Relaxed crystal structures

Mg4SnAs4 (P-43m), relaxed in r2SCAN+rVV10:
{"group": "P-43m", "cell": {"a": 6.103}, "sites": [["Sn", "1a", 0, 0, 0], ["Mg", "1b", 0.5, 0.5, 0.5], ["Mg", "3c", 0, 0.5, 0.5], ["As", "4e", 0.2527, 0.2527, 0.2527]]}

Mg4SnAs4 (Cmcm), relaxed in r2SCAN+rVV10:
{"group": "Cmcm", "cell": {"a": 10.725, "b": 9.695, "c": 8.65}, "sites": [["Sn", "4c", 0, 0.3544, 0.25], ["As", "8f", 0, 0.2107, 0.9931], ["As", "8g", 0.2144, 0.4795, 0.25], ["Mg", "8e", 0.1567, 0, 0], ["Mg", "8g", 0.3485, 0.2394, 0.25]]}

Mg4SnAs4 (Pnma), relaxed in r2SCAN+rVV10:
{"group": "Pnma", "cell": {"a": 15.237, "b": 8.384, "c": 6.812}, "sites": [["Sn", "4c", 0.0929, 0.25, 0.3691], ["As", "4c", 0.0795, 0.25, 0.7521], ["As", "8d", 0.1582, 0.9951, 0.2151], ["As", "4c", 0.429, 0.25, 0.274], ["Mg", "8d", 0.1801, 0.0031, 0.8233], ["Mg", "4c", 0.4123, 0.25, 0.8853], ["Mg", "4a", 0, 0, 0]]}

Ca4SnAs4 (P-421c), relaxed in r2SCAN+rVV10:
{"group": "P-42_1c", "cell": {"a": 8.201, "c": 7.353}, "sites": [["Sn", "2a", 0, 0, 0], ["As", "8e", 0.0986, 0.254, 0.1959], ["Ca", "8e", 0.8936, 0.307, 0.5287]]}

Ca4SnAs4 (P21), relaxed in r2SCAN+rVV10:
{"group": "P2_1", "cell": {"a": 8.097, "b": 8.113, "c": 7.3, "beta": 100.64}, "sites": [["Sn", "2a", 0.7043, 0, 0.7629], ["As", "2a", 0.8435, 0.2598, 0.9575], ["As", "2a", 0.629, 0.736, 0.9325], ["As", "2a", -0.1017, 0.9453, 0.5044], ["As", "2a", 0.4227, 0.0902, 0.5546], ["Ca", "2a", 0.6904, 0.2666, 0.3385], ["Ca", "2a", 0.8845, 0.6686, 0.2458], ["Ca", "2a", 0.1058, 0.1132, 0.2592], ["Ca", "2a", 0.4889, 0.8909, 0.2261]]}

Ca5Sn2As6 (Pbam), relaxed in r2SCAN+rVV10:
{"group": "Pbam", "cell": {"a": 11.369, "b": 14.125, "c": 4.128}, "sites": [["Ca", "2a", 0, 0, 0], ["Ca", "4g", 0.0723, 0.2481, 0], ["Ca", "4g", 0.3405, 0.0133, 0], ["Sn", "4h", 0.3225, 0.2252, 0.5], ["As", "4h", 0.1523, 0.0977, 0.5], ["As", "4h", -0.0004, 0.389, 0.5], ["As", "4g", 0.3174, 0.3416, 0]]}
